Relaxed point defects in SiS5Ag2Hg2 (C2)

Each is one defect in a periodic cell, named by the atoms that it adds and removes. Nearby atoms may have rearranged, and its site needn't be the most stable one. Unless it was free, the lattice is the bulk crystal's, which may come from another functional.

In in place of one Hg atom (Ag10Hg9InS25Si5, charge +1), relaxed in r2SCAN:
50
Lattice="-6.3584 5.78 -6.1399 -0.0892 8.67 6.2299 6.5368 5.78 -6.32" pbc="T T T"
S -0.46 10.322 -10.795
In -1.09 11.617 -8.689
S 0.775 7.426 -7.872
S 0.714 13.205 -7.905
Ag 2.523 11.481 -7.384
Ag -3.954 8.595 -7.282
S 4.835 6.953 -6.912
S -1.564 9.868 -6.93
Si 0.132 8.682 -6.264
Si 0.013 14.413 -6.223
S 1.776 15.504 -5.705
S 1.808 9.816 -5.612
S -4.635 6.903 -5.508
Ag -2.309 5.675 -5.064
Ag 4.033 8.531 -5.092
Ag -2.408 11.436 -5.113
S -0.605 7.495 -4.629
S -0.643 13.192 -4.599
Hg -4.97 8.893 -4.002
Hg 1.601 17.277 -3.951
Hg 1.355 5.899 -3.945
Hg 1.413 11.698 -3.915
S 3.261 13.125 -3.152
S -3.195 4.433 -3.07
S 3.312 7.199 -3.07
S -3.173 10.235 -3.053
S -3.183 15.994 -3.027
Hg 5.114 11.696 -2.413
Hg -1.308 3.023 -2.33
Hg -1.312 8.829 -2.277
Hg -1.36 14.543 -2.269
S 0.68 4.574 -1.632
S 0.72 10.318 -1.618
S -5.787 13.228 -1.49
Ag 2.494 8.573 -1.088
Ag -4.007 11.507 -1.055
Ag 2.466 14.368 -1.126
S -1.724 6.912 -0.65
S 4.729 9.835 -0.689
S -1.686 12.667 -0.604
Si -0.007 0.047 0.008
Si -0.039 5.784 -0.002
Si 0.017 11.54 0.009
S 1.661 6.906 0.634
S 1.708 12.693 0.625
Ag -2.438 8.55 1.141
Ag 3.991 11.468 1.109
S -0.724 4.543 1.617
S -0.692 10.318 1.632
Hg 1.342 8.795 2.298

In in place of one Hg atom (Ag10Hg9InS25Si5, charge -1), loosely relaxed in r2SCAN:
50
Lattice="-6.3584 5.78 -6.1399 -0.0892 8.67 6.2299 6.5368 5.78 -6.32" pbc="T T T"
Hg 1.006 9.563 -9.488
In -0.818 11.307 -8.541
S 0.752 7.418 -7.712
S 0.887 13.192 -7.679
Ag 2.748 11.365 -7.275
S 4.893 7.147 -7.213
Ag -3.832 8.561 -7.075
S -1.611 9.771 -6.484
Si 0.099 14.502 -6.178
Si 0.101 8.578 -6.029
S -4.783 6.747 -5.561
S 1.844 9.713 -5.512
Ag -2.28 5.732 -5.29
S 1.467 15.844 -5.302
Ag 4.089 8.248 -5.085
Ag -2.492 11.529 -4.799
S -0.641 13.233 -4.574
S -0.416 7.24 -4.443
Hg 1.801 5.608 -3.965
Hg -5.034 8.642 -3.928
Hg 1.418 11.673 -3.918
S -3.136 4.597 -3.212
S 3.282 13.106 -3.226
S 3.555 7.004 -2.972
S -3.182 16.146 -3.038
S -3.304 10.075 -2.926
Hg -1.248 3.261 -2.53
Hg 5.217 11.734 -2.529
Hg -1.426 8.558 -2.398
Hg -1.28 14.68 -2.425
S 0.591 10.259 -1.742
S -5.677 13.249 -1.741
S 0.776 4.571 -1.573
Ag 2.438 8.577 -1.232
Ag 2.616 14.496 -1.238
S 4.788 9.701 -0.966
Ag -4.054 11.325 -0.85
S -1.763 12.667 -0.801
S -1.678 6.982 -0.415
Si 6.291 14.418 -0.357
Si -0.087 11.535 -0.151
Si 0.012 5.778 0.041
S 1.655 12.666 0.369
S 1.701 6.96 0.613
Ag 3.669 11.035 0.764
S 5.256 13.16 0.892
Ag -2.801 8.946 1.172
S -0.71 10.35 1.518
S -0.687 4.474 1.6
Hg 1.35 8.916 2.26

In in place of one Hg atom (Ag10Hg9InS25Si5, atomic moments summing to 0.7 μB), loosely relaxed in r2SCAN:
50
Lattice="-6.3584 5.78 -6.1399 -0.0892 8.67 6.2299 6.5368 5.78 -6.32" pbc="T T T"
S -0.522 10.301 -10.831
In -1.096 11.636 -8.688
S 0.771 7.424 -7.859
S 0.743 13.214 -7.895
Ag 2.52 11.476 -7.361
Ag -3.916 8.578 -7.223
S 4.831 6.924 -6.928
S -1.586 9.838 -6.929
Si 0.086 8.651 -6.246
Si 0.046 14.419 -6.233
S 1.767 15.533 -5.658
S 1.773 9.791 -5.619
S -4.669 6.871 -5.495
Ag -2.352 5.636 -5.111
Ag 4.017 8.508 -5.115
Ag -2.399 11.435 -5.133
S -0.652 7.456 -4.629
S -0.641 13.194 -4.617
Hg -5.006 8.872 -3.964
Hg 1.353 5.891 -3.931
Hg 1.409 11.678 -3.92
Hg 1.504 17.381 -3.947
S 3.252 13.12 -3.156
S -3.193 4.462 -3.062
S 3.302 7.219 -3.076
S -3.183 10.24 -3.067
S -3.198 16.003 -3.026
Hg 5.116 11.697 -2.413
Hg -1.331 3.026 -2.317
Hg -1.326 8.809 -2.312
Hg -1.339 14.558 -2.315
S 0.688 4.536 -1.609
S 0.712 10.3 -1.629
S -5.776 13.226 -1.531
Ag 2.483 8.556 -1.08
Ag 2.458 14.359 -1.123
Ag -4.02 11.478 -1.047
S 4.741 9.811 -0.708
S -1.716 6.9 -0.648
S -1.697 12.657 -0.649
Si 6.428 14.452 -0.099
Si -0.042 5.76 0
Si -0.004 11.528 -0.015
S 1.658 6.882 0.641
S 1.683 12.675 0.61
Ag -2.474 8.547 1.119
Ag 3.944 11.443 1.073
S -0.752 4.53 1.616
S -0.723 10.317 1.609
Hg 1.328 8.822 2.257
